Relaxed crystal structures

BaZrS3 (Pnma), relaxed in HSEsol:
{"group": "Pnma", "cell": {"a": 7.057, "b": 9.912, "c": 6.942}, "sites": [["Ba", "4c", 0.0495, 0.25, 0.9892], ["Zr", "4b", 0, 0, 0.5], ["S", "4c", 0.4941, 0.25, 0.064], ["S", "8d", 0.29, 0.0336, 0.7099]]}

BaS3 (P-421m), relaxed in HSEsol:
{"group": "P-42_1m", "cell": {"a": 6.802, "c": 4.131}, "sites": [["Ba", "2a", 0, 0, 0], ["S", "2c", 0, 0.5, 0.2088], ["S", "4e", 0.18, 0.68, 0.479]]}

BaS2 (C2/c), relaxed in HSEsol:
{"group": "C2/c", "cell": {"a": 9.17, "b": 4.721, "c": 8.966, "beta": 118.05}, "sites": [["Ba", "4e", 0, 0.1408, 0.25], ["S", "8f", 0.1599, 0.355, 0.02]]}

BaS2 (I4/mcm), relaxed in HSEsol:
{"group": "I4/mcm", "cell": {"a": 6.271, "c": 8.124}, "sites": [["Ba", "4a", 0, 0, 0.25], ["S", "8h", 0.1181, 0.6181, 0]]}

BaS3 (P4bm), relaxed in HSEsol:
{"group": "P4bm", "cell": {"a": 6.892, "c": 4.06}, "sites": [["Ba", "2a", 0, 0, 0], ["S", "2b", 0, 0.5, 0.1956], ["S", "4c", 0.1743, 0.6743, 0.4799]]}

BaZrS3 (Pnma), relaxed in HSEsol:
{"group": "Pnma", "cell": {"a": 8.643, "b": 3.851, "c": 14.252}, "sites": [["Ba", "4c", 0.4341, 0.25, 0.8254], ["Zr", "4c", 0.1642, 0.25, 0.0595], ["S", "4c", 0.2849, 0.25, 0.2128], ["S", "4c", 0.1704, 0.25, 0.4951], ["S", "4c", 0.023, 0.25, 0.8957]]}

Ba2ZrS4 (I4/mmm), relaxed in HSEsol:
{"group": "I4/mmm", "cell": {"a": 4.927, "c": 15.602}, "sites": [["Ba", "4e", 0, 0, 0.3585], ["Zr", "2a", 0, 0, 0], ["S", "4c", 0, 0.5, 0], ["S", "4e", 0, 0, 0.1634]]}

BaS2 (Pna21), relaxed in HSEsol:
{"group": "Pna2_1", "cell": {"a": 9.212, "b": 4.787, "c": 7.882}, "sites": [["Ba", "4a", 0.1163, 0.6457, 0.992], ["S", "4a", 0.4088, 0.3556, 0.1044], ["S", "4a", 0.3217, 0.1516, 0.8927]]}

BaS2 (Cmce), relaxed in HSEsol:
{"group": "Cmce", "cell": {"a": 5.997, "b": 7.276, "c": 8.102}, "sites": [["Ba", "4a", 0, 0, 0], ["S", "8f", 0, 0.0814, 0.3942]]}
